Relaxed surfaces of SrPbLa8Si6O26 (P3)

Miller indices refer to the conventional cell with roughly a = 9.7 Å, c = 7.3 Å. A slab's termination, or an adsorbate's site, needn't be the most stable one. Unless it was free, the lattice is the bulk crystal's, which may come from another functional.

A (10-10) slab (16 La, 52 O, 2 Pb, 12 Si and 2 Sr atoms), relaxed in r2SCAN with the first 50 atoms held:
84
Lattice="7.263 0 0 0 9.7186 0 0 0 34.0255" pbc="T T F"
O 0.558 7.673 12.161
Si 1.843 8.592 12.582
La 5.466 7.175 12.709
O 1.888 4.859 12.813
O 5.401 4.859 12.813
La 1.799 2.549 12.921
Si 5.423 1.117 13.063
O 6.715 2.023 13.483
O 4.115 1.929 13.626
O 5.459 9.406 13.84
O 1.888 8.751 14.196
La 1.799 6.108 14.76
La 5.466 3.791 14.87
O 6.715 6.858 14.934
O 4.115 7.028 14.944
O 1.888 1.716 15.491
Sr 0.031 0 15.618
La 3.663 0 15.618
O 0.558 4.016 15.575
O 3.153 4.09 15.75
Si 5.423 6.947 15.929
O 5.459 1.697 16.237
Si 1.843 3.192 16.161
O 5.459 8.335 16.778
O 5.349 5.628 16.875
O 1.83 6.273 17.245
O 1.888 8.97 17.168
O 1.83 3.132 17.789
Si 5.423 1.654 17.863
Si 1.843 7.653 18.111
O 4.115 0.761 18.285
O 6.715 0.838 18.438
La 3.562 4.859 18.424
Pb 7.182 4.859 18.424
O 5.349 3.134 18.533
O 3.153 7.56 19.094
O 0.558 7.748 19.118
La 1.799 1.062 19.174
La 5.466 8.471 19.275
O 5.349 5.816 19.863
O 1.83 5.173 20.237
O 3.153 2.929 20.427
O 0.558 2.814 20.578
Si 1.843 3.733 20.999
La 5.466 2.316 21.126
O 1.888 0 21.229
O 5.401 0 21.229
La 1.799 7.408 21.337
Si 5.423 5.976 21.479
O 6.715 6.882 21.899
O 2.096 1.357 8.946
O 3.511 7.446 8.988
O 2.007 4.238 9.087
O 5.936 5.614 9.242
Si 1.962 2.783 9.73
Si 4.83 6.72 9.655
Pb 0.045 0.389 10.11
La 3.632 9.589 10.087
O 5.552 8.032 10.351
O 0.52 2.681 10.61
La 1.837 5.925 10.625
La 5.354 3.823 10.824
O 3.186 2.696 10.852
O 4.092 5.822 10.853
O 5.389 0.979 11.426
O 1.671 0.299 11.759
O 3.197 8.008 11.951
O 4.077 6.598 22.102
O 5.533 4.545 22.259
O 1.914 3.869 22.63
La 1.899 1.03 23.232
O 3.129 8.717 23.197
O 4.095 2.208 23.255
O 6.775 2.081 23.378
La 5.397 8.719 23.418
O 1.682 6.478 23.813
Sr 0.023 4.644 23.875
La 3.699 4.926 23.908
Si 5.388 2.101 24.31
Si 2.446 7.818 24.432
O 1.358 8.932 24.868
O 5.261 0.661 24.995
O 3.801 7.111 25.043
O 5.361 3.565 25.052
